Relaxed structures: P63/mmc Hf(0001) on Fm-3m Be2C(111)

1 cell of Hf(0001) on 1 of Be2C(111), with [1-210] along [10-1]; the film is strained by −3.9% and −3.9% in the plane and +1.5% along its normal. The learned potential PET-MAD placed the film on the substrate, for up to three pairs of terminations. DFT then relaxed up to 6 Å on each side of the interface, with the rest of the substrate held and the rest of the film rigid, and the same atoms of each slab alone.

The interface (16 Be, 8 C and 5 Hf atoms), relaxed in r2SCAN+rVV10:
29
Lattice="3.0583 0 0 -1.5291 2.6486 0 0 0 44.8" pbc="T T F"
Be 1.53 0.885 7.035
C 0.001 1.766 7.508
Be 0.001 0.001 8.129
Be 0.001 1.767 9.384
C 0 0.001 10.021
Be 1.53 0.883 10.63
Be 0 0 11.871
C 1.529 0.883 12.496
Be 0 1.766 13.12
Be 1.529 0.883 14.369
C 0 1.766 14.993
Be 0 0 15.617
Be 0 1.766 16.866
C 0 0 17.49
Be 1.529 0.883 18.114
Be 0 0 19.363
C 1.529 0.883 19.987
Be 0 1.766 20.611
Be 1.529 0.883 21.857
C 0 1.766 22.482
Be 3.058 0 23.099
Be -0.001 1.767 24.364
C 3.057 0.001 24.996
Be 1.528 0.884 25.52
Hf 3.053 0.003 27.488
Hf 0.026 1.751 30.149
Hf -1.51 2.638 32.721
Hf 0.02 1.751 35.315
Hf -1.511 2.632 37.791

The slab of Fm-3m Be2C(111) alone (16 Be and 8 C atoms), relaxed in r2SCAN+rVV10:
24
Lattice="3.0583 0 0 -1.5291 2.6486 0 0 0 32" pbc="T T F"
Be 1.53 0.885 6.791
C 0.001 1.766 7.264
Be 0.001 0.001 7.886
Be 0.001 1.767 9.14
C 0 0.001 9.777
Be 1.53 0.883 10.386
Be 0 0 11.628
C 1.529 0.883 12.252
Be 0 1.766 12.876
Be 1.529 0.883 14.125
C 0 1.766 14.749
Be 0 0 15.373
Be 0 1.766 16.622
C 0 0 17.246
Be 1.529 0.883 17.871
Be 0 0 19.119
C 1.529 0.883 19.743
Be 0 1.766 20.368
Be 1.529 0.882 21.611
C 0 1.765 22.24
Be 1.529 2.648 22.848
Be 0 1.765 24.131
C 1.529 2.647 24.763
Be 1.529 0.882 25.236

The strained slab of P63/mmc Hf(0001) alone (5 Hf atoms), relaxed in r2SCAN+rVV10:
5
Lattice="3.0583 0 0 -1.5291 2.6486 0 0 0 24" pbc="T T F"
Hf -1.508 2.636 6.932
Hf 0.008 1.757 9.354
Hf 3.056 0.001 11.997
Hf -0.001 1.763 14.591
Hf 1.526 2.644 17.067
